Relaxed structures: ZnCdAs8

In ZnCdAs8, every As atom was replaced by P, Sb or Bi. Each began in the structure of ZnCdAs8, and the atoms and the lattice relaxed within its symmetry.

ZnCdAs8 (P-1), relaxed in PBEsol (GPAW):
{"group": "P-1", "cell": {"a": 5.325, "b": 5.422, "c": 7.893, "alpha": 89.75, "beta": 81.89, "gamma": 89.31}, "sites": [["As", "2i", 0.2164, 0.7176, 0.7562], ["As", "2i", 0.2289, 0.8017, 0.2387], ["As", "2i", 0.3763, 0.3683, 0.9136], ["As", "2i", 0.3902, 0.1317, 0.4035], ["Cd", "1g", 0, 0.5, 0.5], ["Zn", "1a", 0, 0, 0]]}

ZnCdP8 (P-1), held on the lattice of ZnCdAs8, relaxed in PBEsol (GPAW):
{"group": "P-1", "cell": {"a": 5.325, "b": 5.422, "c": 7.894, "alpha": 89.75, "beta": 81.89, "gamma": 89.32}, "sites": [["Cd", "1g", 0, 0.5, 0.5], ["P", "2i", 0.2494, 0.7382, 0.7617], ["P", "2i", 0.2647, 0.7773, 0.248], ["P", "2i", 0.3961, 0.4116, 0.8983], ["P", "2i", 0.4091, 0.0894, 0.3892], ["Zn", "1a", 0, 0, 0]]}
